Relaxed structures: P63/mmc Os(0001) on Fm-3m LiH(100)

6 cells of Os(0001) on 5 of LiH(100), with [11-20] along [011]; the film is strained by +3.4% and −0.5% in the plane and −0.5% along its normal. The learned potential PET-MAD placed the film on the substrate, for up to three pairs of terminations. DFT then relaxed up to 6 Å on each side of the interface, with the rest of the substrate held and the rest of the film rigid, and the same atoms of each slab alone.

The interface (H45Li45Os36), relaxed in r2SCAN+rVV10:
126
Lattice="2.822 0 0 0 14.1102 0 0 0 43.2" pbc="T T F"
Li 2.821 -0.001 7.319
H 1.411 1.412 7.256
Li 2.821 2.821 7.319
H 1.411 4.234 7.256
Li 2.821 5.643 7.319
H 1.411 7.056 7.256
Li 2.821 8.465 7.319
H 1.411 9.878 7.256
Li 2.821 11.287 7.319
H 1.411 12.7 7.256
H 0.001 0.001 9.242
Li 1.409 1.412 9.239
H 0.001 2.823 9.242
Li 1.409 4.234 9.239
H 0.001 5.645 9.242
Li 1.409 7.056 9.239
H 0.001 8.467 9.242
Li 1.409 9.878 9.239
H 0.001 11.289 9.242
Li 1.409 12.7 9.239
Li 0 0 11.221
H 1.411 1.411 11.221
Li 0 2.822 11.221
H 1.411 4.233 11.221
Li 0 5.644 11.221
H 1.411 7.055 11.221
Li 0 8.466 11.221
H 1.411 9.877 11.221
Li 0 11.288 11.221
H 1.411 12.699 11.221
H 0 0 13.216
Li 1.411 1.411 13.216
H 0 2.822 13.216
Li 1.411 4.233 13.216
H 0 5.644 13.216
Li 1.411 7.055 13.216
H 0 8.466 13.216
Li 1.411 9.877 13.216
H 0 11.288 13.216
Li 1.411 12.699 13.216
Li 0 0 15.212
H 1.411 1.411 15.212
Li 0 2.822 15.212
H 1.411 4.233 15.212
Li 0 5.644 15.212
H 1.411 7.055 15.212
Li 0 8.466 15.212
H 1.411 9.877 15.212
Li 0 11.288 15.212
H 1.411 12.699 15.212
H 0 0 17.207
Li 1.411 1.411 17.207
H 0 2.822 17.207
Li 1.411 4.233 17.207
H 0 5.644 17.207
Li 1.411 7.055 17.207
H 0 8.466 17.207
Li 1.411 9.877 17.207
H 0 11.288 17.207
Li 1.411 12.699 17.207
Li 2.816 -0.001 19.192
H 1.429 1.415 19.206
Li 0.045 2.834 19.178
H 1.46 4.233 19.211
Li 0.045 5.629 19.176
H 1.428 7.049 19.205
Li 2.814 8.467 19.191
H 1.409 9.876 19.24
Li 0.005 11.289 19.216
H 1.411 12.699 19.241
Li 1.459 1.444 21.128
Li 1.458 7.02 21.122
H 0.112 2.833 21.228
Li 1.525 4.233 21.2
H 0.114 5.633 21.228
Li 1.387 9.854 21.206
Li 1.39 12.717 21.209
H 2.757 0.034 21.257
H 2.751 8.429 21.25
H 0.081 11.287 21.324
Li 0.4 2.742 23.226
Li 0.408 5.733 23.224
Li 2.296 0.093 23.278
Li 2.292 8.372 23.263
Li 0.581 11.263 23.359
H 1.869 1.76 23.546
H 1.874 6.709 23.544
H 1.071 4.239 23.591
H 0.86 9.282 23.616
H 0.86 13.268 23.642
Os 2.068 1.853 25.33
Os 0.779 4.236 25.327
Os 2.065 6.631 25.323
Os 0.755 9.033 25.353
Os 0.748 13.565 25.372
Os 2.11 11.293 25.473
Os 0.697 1.125 27.416
Os 2.146 3.474 27.397
Os 0.696 5.835 27.395
Os 2.138 8.184 27.42
Os 0.705 10.544 27.507
Os 2.14 12.888 27.484
Os 2.121 1.917 29.546
Os 0.724 4.261 29.537
Os 2.119 6.607 29.543
Os 0.722 8.949 29.565
Os 2.123 11.325 29.593
Os 0.722 13.682 29.575
Os 0.716 1.117 31.736
Os 2.127 3.469 31.736
Os 0.716 5.821 31.736
Os 2.127 8.173 31.736
Os 0.716 10.524 31.736
Os 2.127 12.876 31.736
Os 2.125 1.895 33.902
Os 0.714 4.247 33.902
Os 2.125 6.598 33.902
Os 0.714 8.95 33.902
Os 2.125 11.302 33.902
Os 0.714 13.653 33.902
Os 0.715 1.134 35.971
Os 2.127 3.486 35.971
Os 0.715 5.838 35.971
Os 2.127 8.189 35.971
Os 0.715 10.541 35.971
Os 2.127 12.893 35.971

The strained slab of P63/mmc Os(0001) alone (Os36), relaxed in r2SCAN+rVV10:
36
Lattice="2.822 0 0 0 14.1102 0 0 0 24" pbc="T T F"
Os 2.158 1.923 6.71
Os 0.747 4.275 6.71
Os 2.158 6.627 6.71
Os 0.747 8.978 6.71
Os 2.158 11.33 6.71
Os 0.747 13.682 6.71
Os 0.747 1.149 8.761
Os 2.158 3.501 8.761
Os 0.747 5.853 8.761
Os 2.158 8.204 8.761
Os 0.747 10.556 8.761
Os 2.158 12.908 8.761
Os 2.158 1.924 10.899
Os 0.747 4.276 10.899
Os 2.158 6.627 10.899
Os 0.747 8.979 10.899
Os 2.158 11.331 10.899
Os 0.747 13.682 10.899
Os 0.747 1.132 13.07
Os 2.158 3.484 13.07
Os 0.747 5.835 13.07
Os 2.158 8.187 13.07
Os 0.747 10.539 13.07
Os 2.158 12.89 13.07
Os 2.157 1.909 15.235
Os 0.746 4.261 15.235
Os 2.157 6.613 15.235
Os 0.746 8.964 15.235
Os 2.157 11.316 15.235
Os 0.746 13.668 15.235
Os 0.747 1.149 17.305
Os 2.158 3.5 17.305
Os 0.747 5.852 17.305
Os 2.158 8.204 17.305
Os 0.747 10.555 17.305
Os 2.158 12.907 17.305
